Relaxed structures from a DFT study of atomic Cl adsorbed on Al/Sc-terminated Al3Sc(111)

They can include metastable forms and reference structures, such as a clean host or a free molecule. Learned potentials proposed many of the starting structures, and made any amorphous part.

A slab (Al48ClSc16), relaxed in rev-vdW-DF2 with the first 32 atoms held:
65
Lattice="11.5808 0 0 -5.7904 10.0292 0 0 0 22.5" pbc="T T F"
Sc 0 0 6
Al 2.895 0 6
Sc 5.79 0 6
Al 8.686 0 6
Al -1.448 2.507 6
Al 1.448 2.507 6
Al 4.343 2.507 6
Al 7.238 2.507 6
Sc -2.895 5.015 6
Al 0 5.015 6
Sc 2.895 5.015 6
Al 5.79 5.015 6
Al -4.343 7.522 6
Al -1.448 7.522 6
Al 1.448 7.522 6
Al 4.343 7.522 6
Al 1.448 0.836 8.364
Al 4.343 0.836 8.364
Al 7.238 0.836 8.364
Al 10.133 0.836 8.364
Sc 0 3.343 8.364
Al 2.895 3.343 8.364
Sc 5.79 3.343 8.364
Al 8.686 3.343 8.364
Al -1.448 5.85 8.364
Al 1.448 5.85 8.364
Al 4.343 5.85 8.364
Al 7.238 5.85 8.364
Sc -2.895 8.358 8.364
Al 0 8.358 8.364
Sc 2.895 8.358 8.364
Al 5.79 8.358 8.364
Sc 2.893 1.673 10.742
Sc 8.69 1.659 10.705
Al 4.333 4.165 10.724
Sc 0.013 6.689 10.706
Al -4.335 9.208 10.724
Al -0.005 1.717 10.765
Al 5.792 1.706 10.775
Al -1.443 4.176 10.786
Al 1.406 4.16 10.765
Al 7.221 4.159 10.798
Al -2.887 6.71 10.796
Al 2.9 6.72 10.765
Sc 5.8 6.68 10.758
Al -1.478 9.174 10.776
Al 1.482 9.173 10.761
Al 4.316 9.172 10.766
Sc -0.002 0.018 13.04
Sc 2.879 5.007 13.039
Sc 0.01 10.023 13.05
Al -1.429 2.52 13.237
Al 7.233 2.459 13.194
Al 5.69 4.939 13.164
Al -0.002 4.992 13.238
Sc 8.672 5.022 13.169
Al -1.411 7.549 13.197
Al 1.478 7.54 13.242
Al 4.331 7.528 13.241
Al -4.325 7.648 13.158
Al 2.895 9.993 13.242
Al 1.422 2.522 13.269
Al 4.364 2.52 13.27
Al -2.896 10.007 13.271
Cl 7.248 5.823 15.083

A slab (Al48ClSc16), relaxed in rev-vdW-DF2 with the first 32 atoms held:
65
Lattice="11.5808 0 0 -5.7904 10.0292 0 0 0 22.5" pbc="T T F"
Sc 0 0 6
Al 2.895 0 6
Sc 5.79 0 6
Al 8.686 0 6
Al -1.448 2.507 6
Al 1.448 2.507 6
Al 4.343 2.507 6
Al 7.238 2.507 6
Sc -2.895 5.015 6
Al 0 5.015 6
Sc 2.895 5.015 6
Al 5.79 5.015 6
Al -4.343 7.522 6
Al -1.448 7.522 6
Al 1.448 7.522 6
Al 4.343 7.522 6
Al 1.448 0.836 8.364
Al 4.343 0.836 8.364
Al 7.238 0.836 8.364
Al 10.133 0.836 8.364
Sc 0 3.343 8.364
Al 2.895 3.343 8.364
Sc 5.79 3.343 8.364
Al 8.686 3.343 8.364
Al -1.448 5.85 8.364
Al 1.448 5.85 8.364
Al 4.343 5.85 8.364
Al 7.238 5.85 8.364
Sc -2.895 8.358 8.364
Al 0 8.358 8.364
Sc 2.895 8.358 8.364
Al 5.79 8.358 8.364
Sc 2.889 1.684 10.713
Sc 8.694 1.692 10.705
Al -2.913 6.702 10.734
Al 2.909 6.693 10.725
Sc 5.779 6.686 10.732
Al 0.004 1.72 10.766
Al 5.792 1.684 10.795
Al -1.417 4.177 10.764
Al 1.419 4.174 10.762
Al 4.377 4.156 10.758
Al 7.199 4.162 10.765
Sc 0.003 6.706 10.76
Al -4.312 9.176 10.771
Al -1.469 9.199 10.783
Al 1.476 9.188 10.812
Al 4.319 9.188 10.764
Sc 0.01 0.011 13.049
Sc 2.91 5.001 13.036
Sc 8.669 5.005 13.043
Al 8.748 0.016 13.144
Al -1.601 7.485 13.111
Al 4.362 2.526 13.24
Al 7.225 2.524 13.234
Al 0.002 5.002 13.245
Al 1.555 7.468 13.218
Al -2.924 10.023 13.205
Sc 0.009 10.004 13.188
Al -1.414 2.542 13.254
Al 1.434 2.525 13.254
Al 5.785 4.977 13.252
Al 4.319 7.535 13.254
Al 7.226 7.533 13.268
Cl 0.376 8.476 15.142

A slab (Al48ClSc16), relaxed in rev-vdW-DF2 with the first 32 atoms held:
65
Lattice="11.5808 0 0 -5.7904 10.0292 0 0 0 22.5" pbc="T T F"
Sc 0 0 6
Al 2.895 0 6
Sc 5.79 0 6
Al 8.686 0 6
Al -1.448 2.507 6
Al 1.448 2.507 6
Al 4.343 2.507 6
Al 7.238 2.507 6
Sc -2.895 5.015 6
Al 0 5.015 6
Sc 2.895 5.015 6
Al 5.79 5.015 6
Al -4.343 7.522 6
Al -1.448 7.522 6
Al 1.448 7.522 6
Al 4.343 7.522 6
Al 1.448 0.836 8.364
Al 4.343 0.836 8.364
Al 7.238 0.836 8.364
Al 10.133 0.836 8.364
Sc 0 3.343 8.364
Al 2.895 3.343 8.364
Sc 5.79 3.343 8.364
Al 8.686 3.343 8.364
Al -1.448 5.85 8.364
Al 1.448 5.85 8.364
Al 4.343 5.85 8.364
Al 7.238 5.85 8.364
Sc -2.895 8.358 8.364
Al 0 8.358 8.364
Sc 2.895 8.358 8.364
Al 5.79 8.358 8.364
Sc 2.893 1.669 10.723
Sc 8.682 1.674 10.72
Sc -0.006 6.69 10.723
Sc 5.79 6.689 10.724
Al -0.006 1.708 10.763
Al 5.791 1.708 10.763
Al -1.429 4.161 10.757
Al 1.436 4.174 10.799
Al 4.344 4.178 10.792
Al 7.208 4.16 10.762
Al -2.899 6.724 10.768
Al 2.893 6.698 10.799
Al -4.318 9.179 10.763
Al -1.482 9.178 10.768
Al 1.472 9.186 10.757
Al 4.309 9.182 10.762
Sc 0 0.001 13.05
Sc 5.791 0.002 13.053
Sc 8.685 5.013 13.053
Al 1.376 2.475 13.171
Al 4.415 2.489 13.159
Al -0.067 4.962 13.158
Al 5.844 4.96 13.158
Al 1.459 7.607 13.157
Al 4.335 7.603 13.169
Al -1.437 2.518 13.259
Al 7.233 2.51 13.269
Sc 2.894 5.017 13.327
Al -4.326 7.541 13.271
Al -1.462 7.531 13.281
Al -2.903 10.005 13.271
Al 2.891 10.015 13.259
Cl 2.89 5.047 15.655

A slab (Al48ClSc16), relaxed in rev-vdW-DF2 with the first 32 atoms held:
65
Lattice="11.5808 0 0 -5.7904 10.0292 0 0 0 22.5" pbc="T T F"
Sc 0 0 6
Al 2.895 0 6
Sc 5.79 0 6
Al 8.686 0 6
Al -1.448 2.507 6
Al 1.448 2.507 6
Al 4.343 2.507 6
Al 7.238 2.507 6
Sc -2.895 5.015 6
Al 0 5.015 6
Sc 2.895 5.015 6
Al 5.79 5.015 6
Al -4.343 7.522 6
Al -1.448 7.522 6
Al 1.448 7.522 6
Al 4.343 7.522 6
Al 1.448 0.836 8.364
Al 4.343 0.836 8.364
Al 7.238 0.836 8.364
Al 10.133 0.836 8.364
Sc 0 3.343 8.364
Al 2.895 3.343 8.364
Sc 5.79 3.343 8.364
Al 8.686 3.343 8.364
Al -1.448 5.85 8.364
Al 1.448 5.85 8.364
Al 4.343 5.85 8.364
Al 7.238 5.85 8.364
Sc -2.895 8.358 8.364
Al 0 8.358 8.364
Sc 2.895 8.358 8.364
Al 5.79 8.358 8.364
Sc 2.898 1.663 10.711
Sc 8.677 1.666 10.737
Al -1.453 4.165 10.73
Sc 5.809 6.691 10.701
Al 1.453 9.21 10.724
Al -0.001 1.719 10.778
Al 5.782 1.723 10.763
Al 1.442 4.163 10.777
Al 4.347 4.182 10.789
Al 7.2 4.162 10.766
Al -2.886 6.725 10.77
Sc 0.016 6.685 10.764
Al 2.904 6.724 10.819
Al -4.305 9.181 10.76
Al -1.471 9.176 10.763
Al 4.326 9.183 10.763
Sc 0.014 0.007 13.048
Sc 5.783 0.026 13.036
Sc 8.665 5.01 13.046
Al -0.108 4.901 13.099
Al 1.433 2.489 13.222
Al 4.356 2.528 13.24
Sc 2.872 5.04 13.187
Al 5.785 4.994 13.223
Al -4.305 7.551 13.243
Al 1.433 7.645 13.22
Al 4.412 7.572 13.158
Al -2.896 10.006 13.243
Al 7.21 2.526 13.265
Al 10.13 2.504 13.272
Al -1.456 7.539 13.257
Al 2.887 9.989 13.251
Cl 1.76 6.163 15.145
